Relaxed structures from a DFT study of gaseous HfCl3(NHMe); name: trichloro(methylamido)hafnium

They can include metastable forms and fragments. An ion may have rearranged or come apart. Learned potentials proposed many of the starting structures.

The neutral form of HfCl3(NHMe) (1 C, 3 Cl, 4 H, 1 Hf and 1 N atoms, singlet), relaxed in ωB97X-D3(BJ):
10
pbc="F F F"
Hf 0.883 1.166 -0.278
Cl 0.334 3.206 -1.269
Cl 1.652 1.394 1.924
Cl 2.465 -0.052 -1.507
C -0.737 -1.266 0.352
N -0.777 0.082 -0.213
H 0.282 -1.503 0.678
H -1.022 -2.022 -0.385
H -1.384 -1.355 1.23
H -1.697 0.35 -0.533

The cation of HfCl3(NHMe) (1 C, 3 Cl, 4 H, 1 Hf and 1 N atoms, charge +1, doublet), relaxed in ωB97X-D3(BJ):
10
pbc="F F F"
Hf 1.072 1.294 -0.293
Cl 0.321 3.226 -1.255
Cl 1.679 1.434 1.907
Cl 2.452 0.001 -1.58
C -0.755 -1.302 0.384
N -0.733 0.009 -0.182
H 0.215 -1.589 0.785
H -1.078 -2.019 -0.389
H -1.528 -1.347 1.166
H -1.646 0.292 -0.543

The anion of HfCl3(NHMe) (1 C, 3 Cl, 4 H, 1 Hf and 1 N atoms, charge -1, doublet), relaxed in ωB97X-D3(BJ):
10
pbc="F F F"
Hf 1.068 1.185 -0.149
Cl -0.246 3.136 -0.824
Cl 2.624 2.456 1.269
Cl 2.554 -0.731 -0.394
C -0.919 -1.362 0.107
N -0.632 0.021 -0.213
H 0.016 -1.918 0.191
H -1.52 -1.851 -0.674
H -1.46 -1.48 1.059
H -1.485 0.543 -0.371

The neutral form of HfCl2(NHMe) (1 C, 2 Cl, 4 H, 1 Hf and 1 N atoms, doublet), relaxed in ωB97X-D3(BJ):
9
pbc="F F F"
Hf -1.277 -0.021 1.15
Cl -2.331 -1.753 2.337
Cl -1.737 2.287 1.178
C 1.011 0.239 -0.943
N 0.199 -0.602 -0.065
H 0.7 1.283 -0.847
H 0.894 -0.044 -1.993
H 2.073 0.187 -0.683
H 0.47 -1.576 -0.134

The cation of HfCl2(NHMe) (1 C, 2 Cl, 4 H, 1 Hf and 1 N atoms, charge +1, singlet), relaxed in ωB97X-D3(BJ):
9
pbc="F F F"
Hf -0.951 0.046 1.474
Cl -2.358 -1.657 2.032
Cl -1.86 2.063 0.913
C 0.988 0.256 -0.917
N 0.274 -0.554 0.091
H 0.818 1.318 -0.731
H 0.625 0.018 -1.918
H 2.059 0.059 -0.862
H 0.404 -1.549 -0.081

The anion of HfCl2(NHMe) (1 C, 2 Cl, 4 H, 1 Hf and 1 N atoms, charge -1, singlet), relaxed in ωB97X-D3(BJ):
9
pbc="F F F"
Hf -1.146 0.461 1.309
Cl -2.984 -1.067 1.633
Cl -1.141 2.798 1.901
C 0.854 -0.335 -1.182
N 0.409 -0.199 0.189
H 0.085 0.047 -1.855
H 1.042 -1.382 -1.461
H 1.776 0.232 -1.383
H 1.105 -0.555 0.849
